Relaxed crystal structures

TbAu2TlAs2 (P63/mmc), relaxed in r2SCAN:
{"group": "P6_3/mmc", "cell": {"a": 4.372, "c": 17.541}, "sites": [["Tb", "2b", 0, 0, 0.25], ["Au", "4f", "1/3", "2/3", 0.1498], ["Tl", "2a", 0, 0, 0], ["As", "4f", "1/3", "2/3", 0.6351]]}

TbCuAuAs2 (P3m1), relaxed in r2SCAN:
{"group": "P3m1", "cell": {"a": 4.221, "c": 6.532}, "sites": [["Tb", "1a", 0, 0, 0], ["As", "1b", "1/3", "2/3", 0.251], ["Au", "1b", "1/3", "2/3", 0.6558], ["As", "1c", "2/3", "1/3", 0.7393], ["Cu", "1c", "2/3", "1/3", 0.3329]]}

TbAuZnAs2 (P3m1), relaxed in r2SCAN:
{"group": "P3m1", "cell": {"a": 4.226, "c": 6.781}, "sites": [["Tb", "1a", 0, 0, 0], ["As", "1b", "1/3", "2/3", 0.2591], ["Au", "1b", "1/3", "2/3", 0.6622], ["As", "1c", "2/3", "1/3", 0.7757], ["Zn", "1c", "2/3", "1/3", 0.3911]]}

Tb3Au3GeSb3 (R3c), relaxed in r2SCAN:
{"group": "R3c", "cell": {"a": 14.023, "c": 8.417}, "sites": [["Tb", "18b", 0.8274, 0.0412, 0.4167], ["Au", "18b", 0.4944, 0.8636, 0.748], ["Ge", "6a", 0, 0, 0.1234], ["Sb", "18b", 0.8903, 0.2796, 0.6057]]}

Ca3TbAu2As4 (R-3m), relaxed in r2SCAN:
{"group": "R-3m", "cell": {"a": 4.332, "c": 43.925}, "sites": [["Tb", "3a", 0, 0, 0], ["Ca", "3b", 0, 0, 0.5], ["Ca", "6c", 0, 0, 0.4054], ["As", "6c", 0, 0, 0.2976], ["As", "6c", 0, 0, 0.1223], ["Au", "6c", 0, 0, 0.2159]]}

La3TbAu2As4 (R-3m), relaxed in r2SCAN:
{"group": "R-3m", "cell": {"a": 4.355, "c": 46.138}, "sites": [["Tb", "3a", 0, 0, 0], ["La", "3b", 0, 0, 0.5], ["La", "6c", 0, 0, 0.4049], ["As", "6c", 0, 0, 0.2985], ["As", "6c", 0, 0, 0.1165], ["Au", "6c", 0, 0, 0.2097]]}

Ca2TbAu2As2 (R-3m), relaxed in r2SCAN:
{"group": "R-3m", "cell": {"a": 4.253, "c": 34.574}, "sites": [["Tb", "3a", 0, 0, 0], ["Ca", "6c", 0, 0, 0.2392], ["As", "6c", 0, 0, 0.3803], ["Au", "6c", 0, 0, 0.1485]]}

TbY3Au2As4 (P63/mmc), relaxed in r2SCAN:
{"group": "P6_3/mmc", "cell": {"a": 4.26, "c": 29.28}, "sites": [["Tb", "2a", 0, 0, 0], ["Y", "2d", "1/3", "2/3", 0.75], ["Y", "4f", "1/3", "2/3", 0.6113], ["As", "4f", "1/3", "2/3", 0.0562], ["As", "4e", 0, 0, 0.169], ["Au", "4f", "1/3", "2/3", 0.1978]]}

La2TbAu2As4 (C2/m), relaxed in r2SCAN:
{"group": "C2/m", "cell": {"a": 7.496, "b": 4.316, "c": 14.638, "beta": 108.38}, "sites": [["Tb", "2a", 0, 0, 0], ["As", "4i", 0.4048, 0, 0.1167], ["La", "4i", 0.8179, 0, 0.2471], ["As", "4i", 0.232, 0, 0.3816], ["Au", "4i", 0.5842, 0, 0.4144]]}

La2TbAu2As4 (C2/m), no spin, relaxed in r2SCAN:
{"group": "C2/m", "cell": {"a": 7.503, "b": 4.312, "c": 13.958, "beta": 97.72}, "sites": [["La", "4i", 0.3955, 0, 0.248], ["Tb", "2a", 0, 0, 0], ["Au", "4i", 0.2326, 0, 0.5828], ["As", "4i", 0.0928, 0, 0.3819], ["As", "4i", 0.3041, 0, 0.8828]]}

TbY2Au2As4 (C2/m), relaxed in r2SCAN:
{"group": "C2/m", "cell": {"a": 7.328, "b": 4.214, "c": 13.501, "beta": 97.35}, "sites": [["Y", "4i", 0.3911, 0, 0.2473], ["Tb", "2a", 0, 0, 0], ["Au", "4i", 0.2406, 0, 0.5823], ["As", "4i", 0.0834, 0, 0.3722], ["As", "4i", 0.3046, 0, 0.8767]]}

Na2TbAu2Te4 (C2/m), relaxed in r2SCAN:
{"group": "C2/m", "cell": {"a": 7.842, "b": 4.411, "c": 15.569, "beta": 96.2}, "sites": [["Na", "4i", 0.3898, 0, 0.2395], ["Tb", "2a", 0, 0, 0], ["Au", "4i", 0.3011, 0, 0.5463], ["Te", "4i", 0.1064, 0, 0.3663], ["Te", "4i", 0.3074, 0, 0.8877]]}

La2TbAu2As4 (C2/m), relaxed in LDA:
{"group": "C2/m", "cell": {"a": 7.39, "b": 4.259, "c": 14.143, "beta": 108.43}, "sites": [["Tb", "2a", 0, 0, 0], ["As", "4i", 0.4037, 0, 0.1168], ["La", "4i", 0.8152, 0, 0.247], ["As", "4i", 0.2292, 0, 0.3829], ["Au", "4i", 0.5814, 0, 0.4157]]}

La2TbAu2As4 (Cm), relaxed in r2SCAN:
{"group": "Cm", "cell": {"a": 7.519, "b": 4.323, "c": 13.945, "beta": 97.96}, "sites": [["La", "2a", 0, 0, 0], ["As", "2a", 0.7006, 0, 0.1313], ["La", "2a", 0.4011, 0, 0.2619], ["As", "2a", 0.0992, 0, 0.3968], ["Au", "2a", 0.7746, 0, 0.4305], ["As", "2a", 0.3001, 0, 0.8708], ["Tb", "2a", 0.6028, 0, 0.7526], ["As", "2a", 0.9085, 0, 0.6333], ["Au", "2a", 0.2332, 0, 0.596]]}

La2TbAu2As4 (P4/nmm), relaxed in r2SCAN:
{"group": "P4/nmm", "origin": 2, "cell": {"a": 4.251, "c": 23.721}, "sites": [["As", "2a", 0.75, 0.25, 0], ["La", "2c", 0.25, 0.25, 0.0966], ["As", "2c", 0.25, 0.25, 0.8563], ["Au", "4f", 0.75, 0.25, 0.2107], ["As", "2c", 0.25, 0.25, 0.3057], ["La", "2c", 0.25, 0.25, 0.6834], ["Tb", "2c", 0.25, 0.25, 0.4394], ["As", "2c", 0.25, 0.25, 0.5592]]}
